Relaxed structures: P-4m2 CdZnTe2(100) [zincblende (110)] on Fd-3m MgSc2S4(110)

3 cells of CdZnTe2(100) on 1 of MgSc2S4(110), with [011] along [1-10]; the film is strained by −2.0% and −3.8% in the plane and +2.9% along its normal. The learned potential PET-MAD placed the film on the substrate, for up to three pairs of terminations. DFT then relaxed up to 6 Å on each side of the interface, with the rest of the substrate held and the rest of the film rigid, and the same atoms of each slab alone.

The interface (15 Cd, 10 Mg, 40 S, 20 Sc, 30 Te and 15 Zn atoms), relaxed in r2SCAN+rVV10:
130
Lattice="7.5195 0 0 0 10.6342 0 0 0 56" pbc="T T F"
S 3.776 6.367 7.423
S 3.757 1.553 7.76
Sc 3.76 4.106 7.943
Mg 3.76 7.926 9.253
S 1.801 9.395 9.499
S 5.714 9.401 9.504
Sc 2.06 1.17 9.601
Sc 5.458 1.175 9.601
S 1.918 3.827 9.555
S 5.599 3.829 9.561
Mg -0.001 5.178 9.827
S 0.001 1.29 11.153
Sc 0 9.346 11.266
S 3.757 1.477 11.374
Sc 3.76 4.069 11.453
S 3.759 6.582 11.475
S 7.518 6.778 11.513
Mg 3.76 0 13.263
Mg 0 2.659 13.263
S 1.991 4.066 13.263
S 5.529 4.066 13.263
Sc 1.88 6.646 13.263
Sc 5.64 6.646 13.263
S 1.769 9.226 13.263
S 5.751 9.226 13.263
S 3.76 6.568 15.032
S 0 6.725 15.032
Sc 3.76 3.988 15.143
Sc 0 9.305 15.143
S 0 1.251 15.254
S 3.76 1.408 15.254
Sc 1.88 1.329 17.023
Sc 5.64 1.329 17.023
S 1.991 3.909 17.023
S 5.529 3.909 17.023
Mg 0 5.317 17.023
Mg 3.76 7.976 17.023
S 1.769 9.383 17.023
S 5.751 9.383 17.023
S 0 1.251 18.792
S 3.76 1.408 18.792
Sc 3.76 3.988 18.903
Sc 0 9.305 18.903
S 3.76 6.568 19.014
S 0 6.725 19.014
S 1.993 4.032 20.68
S 5.597 4.023 20.69
Mg 3.736 10.566 20.655
Sc 1.876 6.625 20.787
Sc 5.642 6.608 20.783
S 1.717 9.211 20.836
Mg 0.034 2.559 20.886
S 5.707 9.172 20.952
Sc 3.844 3.862 22.506
S 3.758 6.473 22.546
S 7.503 6.682 22.551
S 3.973 1.234 22.733
S 7.414 1.157 22.926
Sc 0.012 9.229 22.923
Mg 3.992 8.708 23.508
S 1.847 3.628 23.957
Sc 2.056 1.16 24.311
S 5.454 3.954 24.49
Mg 0.078 5.227 24.499
S 1.902 9.343 24.46
Sc 5.631 1.331 24.792
S 5.802 9.372 24.961
Sc 3.313 4.205 25.934
S 3.586 1.71 26.231
S 1.468 5.802 26.353
Te 7.2 1.797 27.421
Cd 4.916 8.431 27.514
Te 2.191 8.827 27.829
Te 4.928 5.576 27.921
Cd 0.007 4.537 27.97
Cd 2.205 0.843 28.309
Zn 6.176 1.081 29.886
Te 6.335 9.117 29.89
Te 3.796 2.169 30.131
Zn 1.324 8.165 30.149
Zn 3.754 4.825 30.17
Te 1.258 5.536 30.247
Te 7.285 1.814 32.266
Cd 5.058 8.32 32.26
Cd 2.467 1.158 32.378
Te 4.873 5.534 32.433
Te 2.358 9.014 32.405
Cd 7.462 4.559 32.467
Zn 6.241 1.13 34.644
Te 3.796 2.062 34.646
Zn 3.734 4.675 34.644
Te 1.289 5.606 34.646
Zn 1.228 8.22 34.644
Te 6.302 9.151 34.646
Cd 2.485 1.143 36.926
Te 7.341 1.916 36.925
Cd 7.498 4.687 36.926
Te 4.834 5.461 36.925
Cd 4.991 8.232 36.926
Te 2.328 9.006 36.925
Zn 6.241 1.13 39.205
Te 3.796 2.062 39.206
Zn 3.734 4.675 39.205
Te 1.289 5.606 39.206
Zn 1.228 8.22 39.205
Te 6.302 9.151 39.206
Cd 2.485 1.143 41.486
Te 7.341 1.916 41.485
Cd 7.498 4.687 41.486
Te 4.834 5.461 41.485
Cd 4.991 8.232 41.486
Te 2.328 9.006 41.485
Zn 6.241 1.13 43.765
Te 3.796 2.062 43.766
Zn 3.734 4.675 43.765
Te 1.289 5.606 43.766
Zn 1.228 8.22 43.765
Te 6.302 9.151 43.766
Te 7.411 1.957 45.959
Te 4.905 5.502 45.959
Te 2.398 9.047 45.959
Cd 2.588 1.206 46.18
Cd 0.082 4.751 46.18
Cd 5.095 8.296 46.18
Zn 5.907 0.889 47.762
Zn 3.401 4.434 47.762
Zn 0.894 7.978 47.762
Te 3.737 2.011 48.608
Te 1.231 5.556 48.608
Te 6.244 9.101 48.608

The strained slab of P-4m2 CdZnTe2(100) [zincblende (110)] alone (15 Cd, 30 Te and 15 Zn atoms), relaxed in r2SCAN+rVV10:
60
Lattice="7.5195 0 0 0 10.6342 0 0 0 34.56" pbc="T T F"
Te 7.102 1.752 6.792
Te 4.598 5.298 6.793
Te 2.091 8.842 6.794
Cd 2.043 0.835 7.544
Cd 7.057 4.381 7.544
Cd 4.55 7.926 7.544
Zn 6.223 1.13 9.172
Zn 3.716 4.675 9.172
Zn 1.21 8.22 9.172
Te 3.758 2.046 9.294
Te 1.25 5.591 9.294
Te 6.264 9.136 9.294
Te 7.29 1.887 11.506
Te 4.783 5.433 11.506
Te 2.277 8.978 11.506
Cd 2.439 1.115 11.565
Cd 7.451 4.66 11.565
Cd 4.944 8.205 11.566
Zn 6.21 1.119 13.804
Te 3.765 2.05 13.805
Zn 3.703 4.663 13.804
Te 1.258 5.595 13.805
Zn 1.197 8.208 13.804
Te 6.271 9.139 13.805
Cd 2.454 1.131 16.086
Te 7.31 1.905 16.084
Cd 7.467 4.676 16.086
Te 4.803 5.449 16.084
Cd 4.961 8.22 16.086
Te 2.297 8.994 16.084
Zn 6.21 1.119 18.364
Te 3.765 2.05 18.366
Zn 3.703 4.663 18.364
Te 1.258 5.595 18.366
Zn 1.197 8.208 18.364
Te 6.271 9.139 18.366
Cd 2.454 1.131 20.646
Te 7.31 1.905 20.645
Cd 7.467 4.676 20.646
Te 4.803 5.449 20.645
Cd 4.961 8.22 20.646
Te 2.297 8.994 20.645
Zn 6.21 1.119 22.925
Te 3.765 2.05 22.926
Zn 3.703 4.663 22.925
Te 1.258 5.595 22.926
Zn 1.197 8.208 22.925
Te 6.271 9.139 22.926
Te 7.381 1.946 25.119
Te 4.874 5.491 25.119
Te 2.368 9.035 25.119
Cd 2.558 1.195 25.34
Cd 0.051 4.739 25.34
Cd 5.064 8.284 25.34
Zn 5.877 0.877 26.922
Zn 3.37 4.422 26.922
Zn 0.864 7.967 26.922
Te 3.707 2 27.768
Te 1.2 5.545 27.768
Te 6.213 9.089 27.768

The interface (15 Cd, 10 Mg, 40 S, 20 Sc, 30 Te and 15 Zn atoms), relaxed in r2SCAN+rVV10:
130
Lattice="7.5195 0 0 0 10.6342 0 0 0 56" pbc="T T F"
S 3.776 6.367 7.511
S 3.757 1.553 7.848
Sc 3.76 4.106 8.031
Mg 3.76 7.926 9.341
S 1.918 3.827 9.643
S 5.599 3.829 9.649
S 1.801 9.395 9.587
S 5.714 9.401 9.592
Sc 2.06 1.17 9.689
Sc 5.458 1.175 9.689
Mg -0.001 5.178 9.915
S 0.001 1.29 11.241
Sc 0 9.346 11.354
S 3.757 1.477 11.462
Sc 3.76 4.069 11.541
S 3.759 6.582 11.563
S 7.518 6.778 11.601
Mg 3.76 0 13.351
Mg 0 2.659 13.351
S 1.991 4.066 13.351
S 5.529 4.066 13.351
Sc 1.88 6.646 13.351
Sc 5.64 6.646 13.351
S 1.769 9.226 13.351
S 5.751 9.226 13.351
S 3.76 6.568 15.12
S 0 6.725 15.12
Sc 3.76 3.988 15.231
Sc 0 9.305 15.231
S 0 1.251 15.342
S 3.76 1.408 15.342
Sc 1.88 1.329 17.111
Sc 5.64 1.329 17.111
S 1.991 3.909 17.111
S 5.529 3.909 17.111
Mg 0 5.317 17.111
Mg 3.76 7.976 17.111
S 1.769 9.383 17.111
S 5.751 9.383 17.111
S 0 1.251 18.88
S 3.76 1.408 18.88
Sc 3.76 3.988 18.991
Sc 0 9.305 18.991
S 3.76 6.568 19.102
S 0 6.725 19.102
S 1.949 4.069 20.778
S 5.562 4.074 20.774
Mg 3.786 10.51 20.782
Mg 7.512 2.608 20.909
Sc 1.878 6.67 20.877
Sc 5.652 6.677 20.886
S 1.753 9.21 20.877
S 5.821 9.22 20.936
Sc 3.748 3.964 22.529
S 3.769 6.542 22.644
S 3.773 1.358 22.748
S 0.011 6.692 22.703
S 7.515 1.212 22.938
Sc 0.093 9.249 22.924
S 5.634 3.705 24.239
S 1.909 3.919 24.348
Sc 2.001 1.246 24.459
Sc 5.537 1.226 24.563
S 1.951 9.423 24.64
Mg 4.007 8.031 24.671
Mg 7.346 5.391 24.801
S 5.939 9.47 24.791
Sc 3.83 4.202 25.884
S 5.274 6.239 26.103
S 3.589 1.75 26.419
Te 7.046 1.691 27.392
Te 1.739 5.333 27.649
Te 3.941 9.113 27.847
Zn 1.931 2.619 27.955
Zn 4.232 6.586 28.142
Zn 6.331 9.935 28.178
Cd 5.703 2.585 29.78
Cd 0.529 6.2 30.038
Te 5.388 5.371 30.137
Te 0.257 8.979 30.139
Te 2.974 1.983 30.249
Cd 2.884 9.855 30.25
Te 6.808 1.792 32.288
Zn 1.728 2.742 32.435
Te 1.802 5.35 32.368
Zn 4.277 6.196 32.386
Te 4.293 8.819 32.405
Zn 6.723 9.799 32.415
Te 2.85 1.909 34.66
Cd 5.514 2.683 34.661
Te 5.357 5.454 34.66
Cd 0.501 6.227 34.661
Te 0.344 8.998 34.66
Cd 3.007 9.772 34.661
Te 6.824 1.764 36.941
Zn 1.75 2.695 36.94
Te 1.811 5.308 36.941
Zn 4.256 6.24 36.94
Te 4.318 8.853 36.941
Zn 6.763 9.784 36.94
Te 2.85 1.909 39.22
Cd 5.514 2.683 39.222
Te 5.357 5.454 39.22
Cd 0.501 6.227 39.222
Te 0.344 8.998 39.22
Cd 3.007 9.772 39.222
Te 6.824 1.764 41.502
Zn 1.75 2.695 41.5
Te 1.811 5.308 41.502
Zn 4.256 6.24 41.5
Te 4.318 8.853 41.502
Zn 6.763 9.784 41.5
Te 2.85 1.909 43.781
Cd 5.514 2.683 43.782
Te 5.357 5.454 43.781
Cd 0.501 6.227 43.782
Te 0.344 8.998 43.781
Cd 3.007 9.772 43.782
Te 6.855 1.745 46.026
Te 1.842 5.289 46.026
Te 4.348 8.834 46.026
Zn 1.803 2.66 46.122
Zn 4.309 6.205 46.122
Zn 6.816 9.749 46.122
Cd 5.136 2.96 47.771
Cd 0.123 6.505 47.771
Cd 2.63 10.049 47.771
Te 2.668 2.047 48.512
Te 5.175 5.592 48.512
Te 0.162 9.137 48.512

The strained slab of P-4m2 CdZnTe2(100) [zincblende (110)] alone (15 Cd, 30 Te and 15 Zn atoms), relaxed in r2SCAN+rVV10:
60
Lattice="7.5195 0 0 0 10.6342 0 0 0 34.56" pbc="T T F"
Te 6.743 1.824 6.787
Te 1.73 5.369 6.787
Te 4.237 8.914 6.787
Zn 1.384 2.954 7.655
Zn 3.89 6.499 7.655
Zn 6.397 10.043 7.655
Cd 5.563 2.651 9.188
Cd 0.55 6.196 9.188
Cd 3.056 9.741 9.188
Te 2.878 1.892 9.471
Te 5.385 5.437 9.471
Te 0.372 8.982 9.471
Te 6.789 1.784 11.597
Te 1.776 5.329 11.597
Te 4.282 8.873 11.597
Zn 1.721 2.71 11.699
Zn 4.227 6.255 11.699
Zn 6.734 9.799 11.699
Te 2.854 1.903 13.92
Cd 5.518 2.677 13.921
Te 5.36 5.448 13.92
Cd 0.505 6.222 13.921
Te 0.347 8.993 13.92
Cd 3.011 9.766 13.921
Te 6.828 1.758 16.202
Zn 1.754 2.689 16.2
Te 1.815 5.303 16.202
Zn 4.26 6.234 16.2
Te 4.322 8.847 16.202
Zn 6.767 9.779 16.2
Te 2.854 1.903 18.481
Cd 5.518 2.677 18.482
Te 5.36 5.448 18.481
Cd 0.505 6.222 18.482
Te 0.347 8.993 18.481
Cd 3.011 9.766 18.482
Te 6.828 1.758 20.762
Zn 1.754 2.689 20.761
Te 1.815 5.303 20.762
Zn 4.26 6.234 20.761
Te 4.322 8.847 20.762
Zn 6.767 9.779 20.761
Te 2.854 1.903 23.041
Cd 5.518 2.677 23.042
Te 5.36 5.448 23.041
Cd 0.505 6.222 23.042
Te 0.347 8.993 23.041
Cd 3.011 9.766 23.042
Te 6.859 1.739 25.287
Te 1.845 5.284 25.287
Te 4.352 8.828 25.287
Zn 1.806 2.654 25.382
Zn 4.313 6.199 25.382
Zn 6.819 9.744 25.382
Cd 5.14 2.954 27.031
Cd 0.127 6.499 27.031
Cd 2.634 10.044 27.031
Te 2.672 2.042 27.773
Te 5.178 5.586 27.773
Te 0.165 9.131 27.773
